Relaxed structures: F-43m DyNiSb(110) on P42/mnm SnO2(110)

3 cells of DyNiSb(110) on 4 of SnO2(110), with [001] along [001]; the film is strained by +1.8% and +0.7% in the plane and −0.7% along its normal. The learned potential PET-MAD placed the film on the substrate, for up to three pairs of terminations. DFT then relaxed up to 6 Å on each side of the interface, with the rest of the substrate held and the rest of the film rigid, and the same atoms of each slab alone.

The interface (30 Dy, 30 Ni, 96 O, 30 Sb and 48 Sn atoms), relaxed in r2SCAN+rVV10:
234
Lattice="6.4097 0 0 0 13.4405 0 0 0 56" pbc="T T F"
O 3.204 0 7.423
O 6.409 0 7.423
O 3.204 6.721 7.423
O 6.409 6.721 7.423
O 1.602 2.111 8.597
O 4.807 2.111 8.597
O 1.602 4.6 8.594
O 4.806 4.6 8.594
Sn 1.602 6.716 8.589
Sn 4.807 6.716 8.589
O 1.602 8.831 8.597
O 4.807 8.831 8.597
O 1.602 11.32 8.594
O 4.806 11.32 8.594
Sn 1.602 13.437 8.589
Sn 4.807 13.437 8.589
Sn 3.204 3.356 8.859
Sn 6.409 3.356 8.859
Sn 3.204 10.076 8.859
Sn 6.409 10.076 8.859
O 0.001 6.716 10.036
O 3.206 6.716 10.036
O 0.001 13.437 10.036
O 3.206 13.437 10.036
O -0.001 3.359 10.852
O 3.204 3.359 10.852
O -0.001 10.08 10.852
O 3.204 10.08 10.852
O 1.603 1.313 12.13
O 4.807 1.313 12.13
O 1.602 5.403 12.131
O 4.807 5.403 12.131
Sn 0 6.718 12.083
Sn 3.205 6.718 12.083
O 1.603 8.033 12.13
O 4.807 8.033 12.13
O 1.602 12.123 12.131
O 4.807 12.123 12.131
Sn 0 13.438 12.083
Sn 3.205 13.438 12.083
Sn 1.602 3.358 12.172
Sn 4.807 3.358 12.172
Sn 1.602 10.078 12.172
Sn 4.807 10.078 12.172
O 0 3.36 13.429
O 3.205 3.36 13.429
O 0 10.08 13.429
O 3.205 10.08 13.429
O 0 0 14.177
O 3.205 0 14.177
O 0 6.72 14.177
O 3.205 6.72 14.177
Sn 1.602 0 15.483
Sn 4.807 0 15.483
O 1.602 2.054 15.483
O 4.807 2.054 15.483
Sn 0 3.36 15.483
Sn 3.205 3.36 15.483
O 1.602 4.666 15.483
O 4.807 4.666 15.483
Sn 1.602 6.72 15.483
Sn 4.807 6.72 15.483
O 1.602 8.774 15.483
O 4.807 8.774 15.483
Sn 0 10.08 15.483
Sn 3.205 10.08 15.483
O 1.602 11.386 15.483
O 4.807 11.386 15.483
O 0 0 16.789
O 3.205 0 16.789
O 0 6.72 16.789
O 3.205 6.72 16.789
O 0 3.36 17.537
O 3.205 3.36 17.537
O 0 10.08 17.537
O 3.205 10.08 17.537
Sn 0 0 18.843
Sn 3.205 0 18.843
O 1.602 1.306 18.843
O 4.807 1.306 18.843
Sn 1.602 3.36 18.843
Sn 4.807 3.36 18.843
O 1.602 5.414 18.843
O 4.807 5.414 18.843
Sn 0 6.72 18.843
Sn 3.205 6.72 18.843
O 1.602 8.026 18.843
O 4.807 8.026 18.843
Sn 1.602 10.08 18.843
Sn 4.807 10.08 18.843
O 1.602 12.134 18.843
O 4.807 12.134 18.843
O 0 3.36 20.149
O 3.205 3.36 20.149
O 0 10.08 20.149
O 3.205 10.08 20.149
O 0 0 20.897
O 3.205 0 20.897
O 0 6.72 20.897
O 3.205 6.72 20.897
Sn 1.645 0.001 22.237
Sn 4.769 0.001 22.204
O 1.601 2.05 22.196
O 4.81 2.064 22.229
Sn 0.01 3.357 22.176
Sn 3.197 3.351 22.193
O 1.605 4.673 22.196
Sn 1.596 6.721 22.204
Sn 4.816 6.721 22.179
O 1.605 8.77 22.196
Sn 0.009 10.086 22.177
Sn 3.198 10.091 22.193
O 1.602 11.391 22.196
O 4.81 11.379 22.229
O 4.807 4.663 22.259
O 4.807 8.778 22.259
O 6.387 0.001 23.475
O 3.229 6.722 23.5
O 6.391 6.723 23.545
O 3.229 0.001 23.604
O 0.046 3.34 24.232
O 0.046 10.103 24.232
O 3.164 3.328 24.259
O 3.164 10.116 24.259
Sn 6.394 0.003 25.428
Sn 4.822 3.434 25.397
Sn 4.822 10.012 25.399
O 1.616 5.356 25.458
Sn 3.169 6.722 25.501
O 1.617 8.09 25.458
O 1.535 1.3 25.646
Sn 0.074 6.723 25.611
O 1.535 12.146 25.646
Sn 1.578 3.336 25.674
Sn 1.578 10.111 25.675
O 4.818 5.462 25.793
O 4.817 7.984 25.8
O 4.889 1.331 25.879
O 4.888 12.116 25.88
Sn 3.156 0.004 26.139
O 3.326 3.413 26.873
O 6.271 3.352 26.898
O 3.326 10.037 26.874
O 6.271 10.095 26.9
Dy 4.751 2.284 28.259
Dy 4.751 11.168 28.259
Dy 4.62 6.73 28.386
Sb 1.429 6.727 28.511
Ni 2.883 0.007 28.675
Ni 2.906 4.452 28.682
Ni 2.905 9.002 28.684
Sb 1.59 2.188 29.011
Sb 1.589 11.267 29.011
Sb 4.48 0.007 30.725
Sb 4.514 4.484 30.693
Ni 6.053 6.728 30.682
Sb 4.513 8.971 30.694
Ni 6.124 2.275 30.786
Dy 1.281 4.556 30.811
Dy 1.28 8.9 30.811
Ni 6.123 11.181 30.786
Dy 1.198 0.007 30.974
Dy 4.504 6.727 32.947
Ni 2.926 0.008 33.031
Sb 1.292 2.285 33.036
Dy 4.489 2.255 32.972
Ni 2.911 4.499 33.004
Sb 1.304 6.728 33.021
Ni 2.911 8.956 33.004
Sb 1.292 11.171 33.036
Dy 4.489 11.201 32.972
Dy 1.285 0.008 35.198
Sb 4.497 0.007 35.197
Ni 6.102 2.248 35.198
Dy 1.285 4.488 35.198
Sb 4.497 4.487 35.197
Ni 6.102 6.728 35.198
Dy 1.285 8.968 35.198
Sb 4.497 8.967 35.197
Ni 6.102 11.209 35.198
Ni 2.897 0.008 37.409
Sb 1.293 2.247 37.407
Dy 4.489 2.248 37.409
Ni 2.897 4.488 37.409
Sb 1.293 6.727 37.407
Dy 4.489 6.728 37.409
Ni 2.897 8.969 37.409
Sb 1.293 11.207 37.407
Dy 4.489 11.208 37.409
Dy 1.285 0.008 39.619
Sb 4.497 0.007 39.618
Ni 6.102 2.248 39.619
Dy 1.285 4.488 39.619
Sb 4.497 4.487 39.618
Ni 6.102 6.728 39.619
Dy 1.285 8.968 39.619
Sb 4.497 8.967 39.618
Ni 6.102 11.209 39.619
Ni 2.897 0.008 41.83
Sb 1.293 2.247 41.828
Dy 4.489 2.248 41.83
Ni 2.897 4.488 41.83
Sb 1.293 6.727 41.828
Dy 4.489 6.728 41.83
Ni 2.897 8.969 41.83
Sb 1.293 11.207 41.828
Dy 4.489 11.208 41.83
Dy 1.285 0.008 44.04
Sb 4.497 0.007 44.039
Ni 6.102 2.248 44.04
Dy 1.285 4.488 44.04
Sb 4.497 4.487 44.039
Ni 6.102 6.728 44.04
Dy 1.285 8.968 44.04
Sb 4.497 8.967 44.039
Ni 6.102 11.209 44.04
Ni 2.872 0.005 46.264
Sb 1.303 2.247 46.277
Dy 4.484 2.246 46.258
Ni 2.872 4.486 46.264
Sb 1.303 6.727 46.277
Dy 4.484 6.726 46.258
Ni 2.872 8.966 46.264
Sb 1.303 11.208 46.277
Dy 4.484 11.206 46.258
Ni 6.045 2.244 48.294
Ni 6.045 6.724 48.294
Ni 6.045 11.204 48.294
Dy 1.327 0.008 48.49
Sb 4.565 0.004 48.548
Dy 1.327 4.488 48.49
Sb 4.565 4.485 48.548
Dy 1.327 8.968 48.49
Sb 4.565 8.965 48.548

The strained slab of F-43m DyNiSb(110) alone (30 Dy, 30 Ni and 30 Sb atoms), relaxed in r2SCAN+rVV10:
90
Lattice="6.4097 0 0 0 13.4405 0 0 0 33.6" pbc="T T F"
Sb 1.345 2.25 6.803
Sb 1.345 6.73 6.803
Sb 1.345 11.21 6.803
Dy 4.51 2.25 6.894
Dy 4.51 6.73 6.895
Dy 4.51 11.21 6.895
Ni 2.88 0.009 7.095
Ni 2.88 4.489 7.095
Ni 2.88 8.969 7.095
Dy 1.279 0.01 9.068
Sb 4.519 0.01 9.064
Ni 6.031 2.25 9.07
Dy 1.279 4.49 9.068
Sb 4.519 4.49 9.064
Ni 6.031 6.73 9.07
Dy 1.279 8.97 9.068
Sb 4.519 8.97 9.064
Ni 6.031 11.21 9.07
Ni 2.906 0.01 11.292
Sb 1.288 2.25 11.282
Dy 4.479 2.25 11.277
Ni 2.906 4.49 11.292
Sb 1.288 6.73 11.282
Dy 4.479 6.73 11.277
Ni 2.906 8.97 11.292
Sb 1.288 11.21 11.282
Dy 4.479 11.21 11.277
Dy 1.285 0.01 13.482
Sb 4.498 0.009 13.481
Ni 6.103 2.251 13.482
Dy 1.285 4.49 13.482
Sb 4.498 4.49 13.481
Ni 6.103 6.731 13.482
Dy 1.285 8.971 13.482
Sb 4.498 8.97 13.481
Ni 6.103 11.211 13.482
Ni 2.898 0.011 15.693
Sb 1.293 2.25 15.691
Dy 4.49 2.25 15.693
Ni 2.898 4.491 15.693
Sb 1.293 6.73 15.691
Dy 4.49 6.731 15.693
Ni 2.898 8.971 15.693
Sb 1.293 11.21 15.691
Dy 4.49 11.211 15.693
Dy 1.285 0.01 17.904
Sb 4.498 0.009 17.902
Ni 6.103 2.251 17.903
Dy 1.285 4.49 17.904
Sb 4.498 4.49 17.902
Ni 6.103 6.731 17.903
Dy 1.285 8.971 17.904
Sb 4.498 8.97 17.902
Ni 6.103 11.211 17.903
Ni 2.898 0.011 20.114
Sb 1.293 2.25 20.113
Dy 4.49 2.25 20.114
Ni 2.898 4.491 20.114
Sb 1.293 6.73 20.113
Dy 4.49 6.731 20.114
Ni 2.898 8.971 20.114
Sb 1.293 11.21 20.113
Dy 4.49 11.211 20.114
Dy 1.285 0.01 22.325
Sb 4.498 0.009 22.323
Ni 6.103 2.251 22.324
Dy 1.285 4.49 22.325
Sb 4.498 4.49 22.323
Ni 6.103 6.731 22.324
Dy 1.285 8.971 22.325
Sb 4.498 8.97 22.323
Ni 6.103 11.211 22.324
Ni 2.872 0.008 24.548
Dy 4.484 2.248 24.542
Ni 2.872 4.488 24.548
Dy 4.484 6.729 24.542
Ni 2.872 8.968 24.548
Dy 4.484 11.209 24.542
Sb 1.304 2.25 24.561
Sb 1.304 6.73 24.561
Sb 1.304 11.21 24.561
Ni 6.046 2.247 26.578
Ni 6.046 6.727 26.578
Ni 6.046 11.207 26.578
Dy 1.328 0.01 26.774
Sb 4.566 0.007 26.832
Dy 1.328 4.491 26.774
Sb 4.566 4.487 26.832
Dy 1.328 8.971 26.774
Sb 4.566 8.967 26.832
